Relaxed structures: Cmcm CrB(010) on Im-3m W(110)

10 cells of CrB(010) on 12 of W(110), with [101] along [1-1-1]; the film is strained by +1.3% and −0.8% in the plane and +0.0% along its normal. The learned potential PET-MAD placed the film on the substrate, for up to three pairs of terminations. DFT then relaxed up to 6 Å on each side of the interface, with the rest of the substrate held and the rest of the film rigid, and the same atoms of each slab alone.

The interface (60 B, 60 Cr and 72 W atoms), relaxed in r2SCAN+rVV10:
192
Lattice="-8.2069 0 0 -1.8238 -10.3168 0 0 0 38.4" pbc="T T F"
W -9.118 -9.024 7.573
W -6.382 -9.024 7.573
W -3.647 -9.024 7.573
W -7.294 -6.445 7.573
W -4.559 -6.445 7.573
W -1.823 -6.445 7.573
W -8.206 -3.866 7.573
W -5.47 -3.866 7.573
W -2.735 -3.866 7.573
W -6.382 -1.287 7.573
W -3.647 -1.287 7.573
W -0.911 -1.287 7.573
W -10.029 -10.315 9.724
W -7.294 -10.315 9.724
W -4.558 -10.315 9.724
W -8.206 -7.736 9.724
W -5.47 -7.736 9.724
W -2.734 -7.736 9.724
W -9.118 -5.157 9.724
W -6.382 -5.157 9.724
W -3.646 -5.157 9.724
W -7.294 -2.578 9.724
W -4.558 -2.578 9.724
W -1.823 -2.578 9.724
W -9.119 -9.027 11.952
W -6.383 -9.027 11.952
W -3.647 -9.027 11.952
W -7.295 -6.448 11.952
W -4.559 -6.448 11.952
W -1.824 -6.448 11.952
W -8.207 -3.869 11.952
W -5.471 -3.869 11.952
W -2.736 -3.869 11.952
W -6.383 -1.29 11.952
W -3.647 -1.29 11.952
W -0.912 -1.29 11.952
W -7.292 -10.31 14.176
W -4.558 -10.309 14.172
W -1.824 -10.31 14.177
W -8.207 -7.731 14.194
W -5.472 -7.729 14.196
W -2.732 -7.729 14.195
W -6.387 -5.167 14.196
W -3.647 -5.167 14.196
W -0.912 -5.165 14.194
W -7.296 -2.586 14.177
W -4.561 -2.587 14.172
W -1.827 -2.586 14.177
W -9.113 -9.035 16.412
W -6.388 -9.015 16.418
W -3.65 -9.013 16.398
W -8.214 -3.861 16.413
W -5.469 -3.883 16.399
W -2.731 -3.881 16.418
W -6.388 -1.283 16.378
W -3.648 -1.29 16.36
W -0.907 -1.296 16.378
W -7.301 -6.45 16.465
W -4.56 -6.448 16.461
W -1.819 -6.445 16.465
W -4.541 -2.579 18.562
W -7.214 -2.517 18.632
W -1.865 -2.544 18.642
W -0.082 -0.061 18.632
W -5.43 -0.035 18.642
W -2.755 0.001 18.561
W -8.248 -7.879 18.709
W -2.716 -7.804 18.684
W -5.486 -7.731 18.747
W -3.634 -5.165 18.748
W -6.405 -5.091 18.686
W -9.079 -5.018 18.711
B -3.65 -1.287 20.24
B -3.423 -9.475 20.326
B -5.7 -3.415 20.327
B -1.427 -7.431 20.526
B -7.695 -5.456 20.531
B -7.753 -1.287 20.497
B -7.532 -9.446 20.591
B -1.591 -3.444 20.594
B -5.542 -7.493 20.848
B -3.58 -5.396 20.849
Cr -9.576 -9.471 20.971
Cr -5.503 -9.541 21.009
Cr -7.754 -3.417 20.971
Cr -3.619 -3.349 21.009
Cr -5.711 -1.315 20.965
Cr -1.588 -1.258 20.966
Cr -7.565 -7.436 21.109
Cr -3.525 -7.428 21.06
Cr -5.596 -5.461 21.062
Cr -1.557 -5.452 21.112
Cr -3.459 -9.536 22.635
Cr -5.663 -3.353 22.636
Cr -7.753 -1.286 22.64
Cr -3.65 -1.286 22.613
Cr -7.559 -9.54 22.696
Cr -1.458 -7.479 22.713
Cr -7.664 -5.41 22.714
Cr -1.564 -3.349 22.697
Cr -5.553 -7.481 22.815
Cr -3.569 -5.409 22.816
B -9.608 -9.545 23.276
B -5.508 -9.548 23.296
B -7.607 -7.474 23.336
B -3.505 -7.483 23.331
B -5.617 -5.407 23.332
B -1.515 -5.415 23.337
B -7.721 -3.344 23.276
B -3.614 -3.341 23.296
B -5.703 -1.288 23.263
B -1.596 -1.284 23.263
B -8.617 -8.518 24.325
B -4.5 -8.53 24.342
B -8.712 -4.371 24.326
B -4.622 -4.359 24.343
B -6.707 -2.315 24.288
B -2.605 -2.307 24.301
B -4.694 -0.265 24.301
B -0.592 -0.257 24.288
B -2.503 -6.455 24.36
B -6.619 -6.434 24.36
Cr -2.457 -8.528 24.94
Cr -6.665 -4.361 24.941
Cr -4.658 -2.307 24.924
Cr -0.548 -2.307 24.927
Cr -6.75 -0.265 24.927
Cr -2.641 -0.265 24.924
Cr -6.571 -8.527 24.965
Cr -8.665 -6.445 24.957
Cr -4.561 -6.445 24.983
Cr -2.551 -4.362 24.965
Cr -8.619 -8.508 26.577
Cr -4.516 -8.508 26.577
Cr -6.613 -6.444 26.577
Cr -2.51 -6.444 26.577
Cr -8.71 -4.381 26.577
Cr -4.607 -4.381 26.577
Cr -6.704 -2.318 26.577
Cr -2.601 -2.318 26.577
Cr -4.698 -0.254 26.577
Cr -0.595 -0.254 26.577
B -6.567 -8.509 27.189
B -2.464 -8.509 27.189
B -8.664 -6.445 27.189
B -4.561 -6.445 27.189
B -6.658 -4.382 27.189
B -2.555 -4.382 27.189
B -4.652 -2.319 27.189
B -0.549 -2.319 27.189
B -6.749 -0.255 27.189
B -2.646 -0.255 27.189
B -7.57 -9.541 28.25
B -3.467 -9.541 28.25
B -5.564 -7.477 28.25
B -1.461 -7.477 28.25
B -7.662 -5.414 28.25
B -3.558 -5.414 28.25
B -5.655 -3.351 28.25
B -1.552 -3.351 28.25
B -7.753 -1.287 28.25
B -3.649 -1.287 28.25
Cr -9.622 -9.541 28.794
Cr -5.518 -9.541 28.794
Cr -7.615 -7.478 28.794
Cr -3.512 -7.478 28.794
Cr -5.609 -5.414 28.794
Cr -1.506 -5.414 28.794
Cr -7.707 -3.351 28.794
Cr -3.603 -3.351 28.794
Cr -5.7 -1.288 28.794
Cr -1.597 -1.288 28.794
Cr -7.568 -9.537 30.523
Cr -3.464 -9.537 30.523
Cr -5.561 -7.474 30.523
Cr -1.458 -7.474 30.523
Cr -7.659 -5.41 30.523
Cr -3.555 -5.41 30.523
Cr -5.653 -3.347 30.523
Cr -1.549 -3.347 30.523
Cr -7.75 -1.284 30.523
Cr -3.647 -1.284 30.523
B -9.62 -9.538 30.87
B -5.516 -9.538 30.87
B -7.613 -7.475 30.87
B -3.51 -7.475 30.87
B -5.607 -5.411 30.87
B -1.504 -5.411 30.87
B -7.705 -3.348 30.87
B -3.601 -3.348 30.87
B -5.698 -1.285 30.87
B -1.595 -1.285 30.87

The strained slab of Cmcm CrB(010) alone (60 B and 60 Cr atoms), relaxed in r2SCAN+rVV10:
120
Lattice="-8.2069 0 0 -1.8238 -10.3168 0 0 0 24" pbc="T T F"
B -7.573 -9.538 6.834
B -3.469 -9.538 6.834
B -5.567 -7.475 6.834
B -1.463 -7.475 6.834
B -7.664 -5.412 6.834
B -3.561 -5.412 6.834
B -5.658 -3.348 6.834
B -1.554 -3.348 6.834
B -7.755 -1.285 6.834
B -3.652 -1.285 6.834
Cr -9.624 -9.538 7.259
Cr -5.521 -9.538 7.259
Cr -7.618 -7.475 7.259
Cr -3.515 -7.475 7.259
Cr -5.612 -5.411 7.259
Cr -1.509 -5.412 7.259
Cr -7.71 -3.348 7.259
Cr -3.606 -3.348 7.259
Cr -5.703 -1.285 7.259
Cr -1.6 -1.285 7.259
Cr -7.573 -9.539 8.946
Cr -3.47 -9.539 8.946
Cr -5.567 -7.476 8.946
Cr -1.464 -7.476 8.945
Cr -7.664 -5.412 8.946
Cr -3.561 -5.412 8.946
Cr -5.658 -3.349 8.946
Cr -1.555 -3.349 8.946
Cr -7.755 -1.286 8.946
Cr -3.652 -1.286 8.945
B -9.625 -9.539 9.533
B -5.521 -9.539 9.533
B -7.619 -7.475 9.533
B -3.515 -7.475 9.533
B -5.612 -5.412 9.533
B -1.509 -5.412 9.533
B -7.71 -3.349 9.533
B -3.606 -3.349 9.533
B -5.704 -1.285 9.533
B -1.6 -1.285 9.533
B -8.622 -8.507 10.564
B -4.518 -8.507 10.564
B -6.615 -6.444 10.564
B -2.512 -6.444 10.564
B -8.713 -4.38 10.564
B -4.609 -4.38 10.564
B -6.707 -2.317 10.564
B -2.603 -2.317 10.564
B -4.7 -0.254 10.564
B -0.597 -0.254 10.564
Cr -6.57 -8.507 11.179
Cr -2.466 -8.507 11.179
Cr -8.667 -6.444 11.179
Cr -4.564 -6.444 11.179
Cr -6.661 -4.38 11.179
Cr -2.558 -4.38 11.179
Cr -4.655 -2.317 11.179
Cr -0.551 -2.317 11.179
Cr -6.752 -0.254 11.179
Cr -2.649 -0.254 11.179
Cr -8.622 -8.507 12.812
Cr -4.519 -8.507 12.812
Cr -6.616 -6.444 12.812
Cr -2.512 -6.444 12.812
Cr -8.713 -4.38 12.812
Cr -4.61 -4.38 12.812
Cr -6.707 -2.317 12.812
Cr -2.604 -2.317 12.812
Cr -4.701 -0.253 12.812
Cr -0.597 -0.253 12.812
B -6.57 -8.508 13.423
B -2.466 -8.508 13.423
B -8.667 -6.444 13.423
B -4.564 -6.444 13.423
B -6.661 -4.381 13.423
B -2.557 -4.381 13.423
B -4.655 -2.318 13.423
B -0.551 -2.318 13.423
B -6.752 -0.255 13.423
B -2.648 -0.255 13.423
B -7.573 -9.54 14.484
B -3.47 -9.54 14.484
B -5.567 -7.476 14.484
B -1.463 -7.476 14.484
B -7.664 -5.413 14.484
B -3.561 -5.413 14.484
B -5.658 -3.35 14.484
B -1.555 -3.35 14.484
B -7.755 -1.286 14.484
B -3.652 -1.286 14.484
Cr -9.624 -9.54 15.029
Cr -5.521 -9.54 15.029
Cr -7.618 -7.477 15.029
Cr -3.515 -7.477 15.029
Cr -5.612 -5.414 15.029
Cr -1.508 -5.414 15.029
Cr -7.709 -3.35 15.029
Cr -3.606 -3.35 15.029
Cr -5.703 -1.287 15.029
Cr -1.6 -1.287 15.029
Cr -7.57 -9.536 16.757
Cr -3.467 -9.536 16.757
Cr -5.564 -7.473 16.757
Cr -1.461 -7.473 16.757
Cr -7.661 -5.409 16.757
Cr -3.558 -5.409 16.757
Cr -5.655 -3.346 16.757
Cr -1.552 -3.346 16.757
Cr -7.753 -1.283 16.757
Cr -3.649 -1.283 16.757
B -9.622 -9.537 17.104
B -5.519 -9.537 17.104
B -7.616 -7.474 17.104
B -3.512 -7.474 17.104
B -5.61 -5.411 17.104
B -1.506 -5.411 17.104
B -7.707 -3.347 17.104
B -3.604 -3.347 17.104
B -5.701 -1.284 17.104
B -1.597 -1.284 17.104

The interface (60 B, 60 Cr and 72 W atoms), relaxed in r2SCAN+rVV10:
192
Lattice="-8.2069 0 0 -1.8238 -10.3168 0 0 0 38.4" pbc="T T F"
W -9.118 -9.024 7.659
W -6.382 -9.024 7.659
W -3.647 -9.024 7.659
W -7.294 -6.445 7.659
W -4.559 -6.445 7.659
W -1.823 -6.445 7.659
W -8.206 -3.866 7.659
W -5.47 -3.866 7.659
W -2.735 -3.866 7.659
W -6.382 -1.287 7.659
W -3.647 -1.287 7.659
W -0.911 -1.287 7.659
W -10.029 -10.315 9.81
W -7.294 -10.315 9.81
W -4.558 -10.315 9.81
W -8.206 -7.736 9.81
W -5.47 -7.736 9.81
W -2.734 -7.736 9.81
W -9.118 -5.157 9.81
W -6.382 -5.157 9.81
W -3.646 -5.157 9.81
W -7.294 -2.578 9.81
W -4.558 -2.578 9.81
W -1.823 -2.578 9.81
W -9.119 -9.027 12.037
W -6.383 -9.027 12.037
W -3.647 -9.027 12.037
W -7.295 -6.448 12.037
W -4.559 -6.448 12.037
W -1.824 -6.448 12.037
W -8.207 -3.869 12.037
W -5.471 -3.869 12.037
W -2.736 -3.869 12.037
W -6.383 -1.29 12.037
W -3.647 -1.29 12.037
W -0.912 -1.29 12.037
W -10.025 -10.314 14.27
W -8.207 -7.737 14.273
W -5.478 -7.739 14.269
W -2.729 -7.736 14.269
W -9.11 -5.159 14.276
W -6.389 -5.161 14.27
W -3.646 -5.159 14.262
W -7.295 -2.579 14.281
W -4.565 -2.582 14.266
W -1.819 -2.576 14.266
W -5.48 0.001 14.276
W -2.737 0 14.262
W -6.401 -9.028 16.492
W -3.639 -9.036 16.468
W -4.568 -6.438 16.468
W -1.806 -6.446 16.491
W -8.198 -3.869 16.515
W -5.479 -3.893 16.512
W -2.724 -3.849 16.474
W -6.393 -1.289 16.516
W -3.659 -1.308 16.474
W -0.905 -1.264 16.511
W -9.118 -9.016 16.552
W -7.296 -6.458 16.552
W -3.607 -5.108 18.639
W -2.776 -0.048 18.64
W -7.263 -10.301 18.733
W -5.409 -7.742 18.653
W -2.798 -7.732 18.653
W -0.945 -5.173 18.734
W -7.296 -2.579 18.711
W -4.587 -2.636 18.725
W -1.797 -2.52 18.724
W -10.012 -10.255 18.851
W -8.206 -7.736 18.919
W -6.402 -5.218 18.852
Cr -8.179 -9.791 20.949
Cr -4 -9.725 20.882
Cr -6.221 -7.722 20.924
Cr -1.983 -7.746 20.924
Cr -8.231 -5.677 20.949
Cr -4.204 -5.744 20.882
Cr -2.163 -3.673 20.87
Cr -6.253 -3.584 20.906
Cr -8.334 -1.568 20.906
Cr -4.217 -1.479 20.87
B -4.102 -7.734 21.442
B -4.202 -3.602 21.417
B -2.177 -1.55 21.416
B -6.105 -9.782 21.457
B -1.993 -9.809 21.462
B -8.205 -7.734 21.476
B -6.21 -5.659 21.462
B -2.099 -5.686 21.457
B -8.302 -3.613 21.479
B -6.285 -1.538 21.479
B -3.19 -2.576 22.443
B -9.204 -8.773 22.53
B -5.106 -8.758 22.477
B -7.206 -6.695 22.531
B -3.097 -6.711 22.478
B -5.199 -4.628 22.47
B -1.1 -4.645 22.501
B -7.293 -2.576 22.507
B -5.28 -0.507 22.501
B -1.181 -0.523 22.469
Cr -3.053 -8.765 23.134
Cr -5.151 -6.703 23.134
Cr -7.247 -4.634 23.147
Cr -3.161 -4.647 23.119
Cr -5.224 -2.572 23.127
Cr -1.156 -2.579 23.127
Cr -7.34 -0.518 23.147
Cr -3.219 -0.504 23.119
Cr -7.15 -8.766 23.151
Cr -9.261 -6.702 23.151
Cr -5.104 -8.767 24.749
Cr -3.099 -6.701 24.749
Cr -5.193 -4.639 24.749
Cr -3.19 -2.576 24.741
Cr -1.186 -0.512 24.749
Cr -9.21 -8.766 24.761
Cr -7.2 -6.702 24.762
Cr -1.095 -4.641 24.753
Cr -7.293 -2.576 24.755
Cr -5.285 -0.51 24.753
B -7.157 -8.766 25.374
B -3.053 -8.766 25.374
B -9.254 -6.703 25.374
B -5.15 -6.703 25.374
B -7.248 -4.639 25.374
B -3.144 -4.639 25.374
B -5.242 -2.576 25.374
B -1.138 -2.576 25.374
B -7.339 -0.513 25.374
B -3.236 -0.513 25.374
B -8.16 -9.797 26.394
B -4.057 -9.797 26.394
B -6.154 -7.734 26.394
B -2.051 -7.734 26.394
B -8.252 -5.671 26.394
B -4.148 -5.671 26.394
B -6.245 -3.607 26.394
B -2.142 -3.607 26.394
B -8.343 -1.544 26.394
B -4.239 -1.544 26.394
Cr -6.107 -9.797 27.009
Cr -2.004 -9.797 27.009
Cr -8.204 -7.734 27.009
Cr -4.101 -7.734 27.009
Cr -6.198 -5.67 27.009
Cr -2.095 -5.67 27.009
Cr -8.296 -3.607 27.009
Cr -4.192 -3.607 27.009
Cr -6.29 -1.544 27.009
Cr -2.186 -1.544 27.009
Cr -8.16 -9.796 28.618
Cr -4.056 -9.796 28.618
Cr -6.154 -7.733 28.618
Cr -2.05 -7.733 28.618
Cr -8.251 -5.67 28.618
Cr -4.147 -5.67 28.618
Cr -6.245 -3.606 28.618
Cr -2.141 -3.606 28.618
Cr -8.342 -1.543 28.618
Cr -4.239 -1.543 28.618
B -6.108 -9.798 29.258
B -2.004 -9.798 29.258
B -8.205 -7.734 29.258
B -4.101 -7.734 29.258
B -6.199 -5.671 29.258
B -2.095 -5.671 29.258
B -8.296 -3.608 29.258
B -4.193 -3.608 29.258
B -6.29 -1.544 29.258
B -2.187 -1.544 29.258
B -9.207 -8.768 30.345
B -5.104 -8.768 30.345
B -7.201 -6.704 30.345
B -3.097 -6.704 30.345
B -5.195 -4.641 30.345
B -1.091 -4.641 30.345
B -7.292 -2.577 30.345
B -3.188 -2.577 30.345
B -5.286 -0.514 30.345
B -1.182 -0.514 30.345
Cr -7.156 -8.768 30.768
Cr -3.052 -8.768 30.768
Cr -9.253 -6.704 30.768
Cr -5.149 -6.704 30.768
Cr -7.247 -4.641 30.768
Cr -3.143 -4.641 30.768
Cr -5.241 -2.578 30.768
Cr -1.137 -2.578 30.768
Cr -7.338 -0.514 30.768
Cr -3.235 -0.514 30.768

The strained slab of Cmcm CrB(010) alone (60 B and 60 Cr atoms), relaxed in r2SCAN+rVV10:
120
Lattice="-8.2069 0 0 -1.8238 -10.3168 0 0 0 23.04" pbc="T T F"
Cr -8.16 -9.797 6.641
Cr -4.057 -9.797 6.641
Cr -6.154 -7.733 6.641
Cr -2.05 -7.733 6.641
Cr -8.251 -5.67 6.641
Cr -4.148 -5.67 6.641
Cr -6.245 -3.607 6.641
Cr -2.142 -3.607 6.641
Cr -8.343 -1.543 6.641
Cr -4.239 -1.543 6.641
B -6.108 -9.797 7.04
B -2.005 -9.797 7.04
B -8.206 -7.733 7.04
B -4.102 -7.733 7.04
B -6.199 -5.67 7.04
B -2.096 -5.67 7.04
B -8.297 -3.607 7.04
B -4.193 -3.607 7.04
B -6.291 -1.543 7.04
B -2.187 -1.543 7.04
B -9.209 -8.765 8.121
B -5.105 -8.765 8.121
B -7.203 -6.702 8.121
B -3.099 -6.702 8.121
B -5.197 -4.638 8.121
B -1.093 -4.638 8.121
B -7.294 -2.575 8.121
B -3.19 -2.575 8.121
B -5.288 -0.511 8.121
B -1.184 -0.511 8.121
Cr -7.157 -8.765 8.781
Cr -3.054 -8.765 8.781
Cr -9.254 -6.702 8.781
Cr -5.151 -6.702 8.781
Cr -7.248 -4.638 8.781
Cr -3.145 -4.638 8.781
Cr -5.242 -2.575 8.781
Cr -1.139 -2.575 8.781
Cr -7.34 -0.511 8.781
Cr -3.236 -0.511 8.781
Cr -9.209 -8.765 10.389
Cr -5.105 -8.765 10.389
Cr -7.203 -6.702 10.389
Cr -3.099 -6.702 10.389
Cr -5.197 -4.638 10.389
Cr -1.093 -4.638 10.389
Cr -7.294 -2.575 10.389
Cr -3.19 -2.575 10.389
Cr -5.288 -0.512 10.389
Cr -1.184 -0.512 10.389
B -7.157 -8.765 11.012
B -3.054 -8.765 11.012
B -9.254 -6.702 11.012
B -5.151 -6.702 11.012
B -7.248 -4.639 11.012
B -3.145 -4.639 11.012
B -5.242 -2.575 11.012
B -1.139 -2.575 11.012
B -7.339 -0.512 11.012
B -3.236 -0.512 11.012
B -8.161 -9.796 12.032
B -4.057 -9.796 12.032
B -6.155 -7.733 12.032
B -2.051 -7.733 12.032
B -8.252 -5.67 12.032
B -4.149 -5.67 12.032
B -6.246 -3.606 12.032
B -2.142 -3.606 12.032
B -8.343 -1.543 12.032
B -4.24 -1.543 12.032
Cr -6.108 -9.796 12.647
Cr -2.004 -9.796 12.647
Cr -8.205 -7.733 12.647
Cr -4.101 -7.733 12.647
Cr -6.199 -5.67 12.647
Cr -2.095 -5.67 12.647
Cr -8.296 -3.606 12.647
Cr -4.193 -3.606 12.647
Cr -6.29 -1.543 12.647
Cr -2.187 -1.543 12.647
Cr -8.16 -9.796 14.256
Cr -4.057 -9.796 14.256
Cr -6.154 -7.732 14.256
Cr -2.05 -7.732 14.256
Cr -8.251 -5.669 14.256
Cr -4.148 -5.669 14.256
Cr -6.245 -3.606 14.256
Cr -2.142 -3.606 14.256
Cr -8.342 -1.542 14.256
Cr -4.239 -1.542 14.256
B -6.108 -9.797 14.896
B -2.005 -9.797 14.896
B -8.205 -7.734 14.896
B -4.102 -7.734 14.896
B -6.199 -5.67 14.896
B -2.096 -5.67 14.896
B -8.297 -3.607 14.896
B -4.193 -3.607 14.896
B -6.29 -1.544 14.896
B -2.187 -1.544 14.896
B -9.207 -8.767 15.983
B -5.104 -8.767 15.983
B -7.201 -6.703 15.983
B -3.098 -6.703 15.983
B -5.195 -4.64 15.983
B -1.092 -4.64 15.983
B -7.292 -2.577 15.983
B -3.189 -2.577 15.983
B -5.286 -0.513 15.983
B -1.183 -0.513 15.983
Cr -7.156 -8.767 16.406
Cr -3.053 -8.767 16.406
Cr -9.253 -6.704 16.406
Cr -5.15 -6.704 16.406
Cr -7.247 -4.64 16.406
Cr -3.144 -4.64 16.406
Cr -5.241 -2.577 16.406
Cr -1.138 -2.577 16.406
Cr -7.338 -0.513 16.406
Cr -3.235 -0.513 16.406
